Relaxed structures: Rb2Ag2TiSe4

In Rb2Ag2TiSe4, a fraction x of the Ag atoms was replaced by Na. Every composition used one cell of 9 atoms with 2 of these sites, and the atoms and the lattice relaxed.

Rb2Ag2TiSe4 (C222), relaxed in LDA (GPAW):
{"group": "C222", "cell": {"a": 5.983, "b": 13.261, "c": 5.955}, "sites": [["Ag", "2a", 0, 0, 0], ["Ag", "2c", 0, 0.5, 0.5], ["Rb", "4k", 0.25, 0.25, 0.2676], ["Se", "8l", 0.2267, 0.3896, 0.7746], ["Ti", "2b", 0, 0.5, 0]]}

Rb2Ag2TiSe4 (C222), relaxed in r2SCAN+D3(BJ) (our DFT code):
{"group": "C222", "cell": {"a": 6.134, "b": 13.613, "c": 6.096}, "sites": [["Ag", "2a", 0, 0, 0], ["Ag", "2c", 0, 0.5, 0.5], ["Rb", "4k", 0.25, 0.25, 0.2684], ["Se", "8l", 0.2227, 0.3913, 0.7783], ["Ti", "2b", 0, 0.5, 0]]}

Rb2Ag2TiSe4 (C222), relaxed in AM05 (SIESTA):
{"group": "C222", "cell": {"a": 6.213, "b": 13.764, "c": 6.177}, "sites": [["Ag", "2a", 0, 0, 0], ["Ag", "2c", 0, 0.5, 0.5], ["Rb", "4k", 0.25, 0.25, 0.261], ["Se", "8l", 0.2203, 0.3919, 0.78], ["Ti", "2b", 0, 0.5, 0]]}

Rb2NaAgTiSe4 (C222), relaxed in rMS-RPBEl (VASP):
{"group": "C222", "cell": {"a": 7.101, "b": 14.267, "c": 6.118}, "sites": [["Ag", "2c", 0, 0.5, 0.5], ["Na", "2a", 0, 0, 0], ["Rb", "4k", 0.25, 0.25, 0.2728], ["Se", "8l", 0.1981, 0.3973, 0.782], ["Ti", "2b", 0, 0.5, 0]]}

Rb2NaAgTiSe4 (C222), relaxed in r2SCAN+D3(BJ) (our DFT code):
{"group": "C222", "cell": {"a": 6.723, "b": 13.542, "c": 6.031}, "sites": [["Ag", "2c", 0, 0.5, 0.5], ["Na", "2a", 0, 0, 0], ["Rb", "4k", 0.25, 0.25, 0.2782], ["Se", "8l", 0.2057, 0.3912, 0.7814], ["Ti", "2b", 0, 0.5, 0]]}

Rb2NaAgTiSe4 (C222), relaxed in AM05 (SIESTA):
{"group": "C222", "cell": {"a": 6.924, "b": 13.718, "c": 6.069}, "sites": [["Ag", "2c", 0, 0.5, 0.5], ["Na", "2a", 0, 0, 0], ["Rb", "4k", 0.25, 0.25, 0.2754], ["Se", "8l", 0.2013, 0.3921, 0.7833], ["Ti", "2b", 0, 0.5, 0]]}

Rb2Na2TiSe4 (C222), unstable to distortion according to a learned potential, relaxed in LDA (GPAW):
{"group": "C222", "cell": {"a": 6.529, "b": 13.174, "c": 6.439}, "sites": [["Na", "2a", 0, 0, 0], ["Na", "2c", 0, 0.5, 0.5], ["Rb", "4k", 0.25, 0.25, 0.2574], ["Se", "8l", 0.2048, 0.389, 0.7946], ["Ti", "2b", 0, 0.5, 0]]}

Rb2Na2TiSe4 (C222), unstable to distortion according to a learned potential, relaxed in r2SCAN+D3(BJ) (our DFT code):
{"group": "C222", "cell": {"a": 6.639, "b": 13.592, "c": 6.565}, "sites": [["Na", "2a", 0, 0, 0], ["Na", "2c", 0, 0.5, 0.5], ["Rb", "4k", 0.25, 0.25, 0.2558], ["Se", "8l", 0.2044, 0.3927, 0.7948], ["Ti", "2b", 0, 0.5, 0]]}
